Relaxed structures: Ni3Sn2 with Au on 6 of 12 Ni sites

The cell and atoms relaxed within their starting symmetry. The learned potential PET-MAD chose the sites of any additives.

The crystal (Au6Ni6Sn8), relaxed in r2SCAN:
{"group": "Pc", "cell": {"a": 5.463, "b": 8.704, "c": 7.505, "beta": 90.13}, "sites": [["Au", "2a", 0.4921, 0.0968, 0.2121], ["Au", "2a", 0.9934, 0.1498, 0.2667], ["Au", "2a", 0.999, 0.3907, 0.756], ["Ni", "2a", 0.2568, 0.3723, 0.0996], ["Ni", "2a", 0.4963, 0.376, 0.7672], ["Ni", "2a", 0.7619, 0.116, 0.9112], ["Sn", "2a", 0.2416, 0.1306, 0.8926], ["Sn", "2a", 0.3025, 0.3687, 0.4401], ["Sn", "2a", 0.7259, 0.1624, 0.5732], ["Sn", "2a", 0.7305, 0.3868, 0.0813]]}
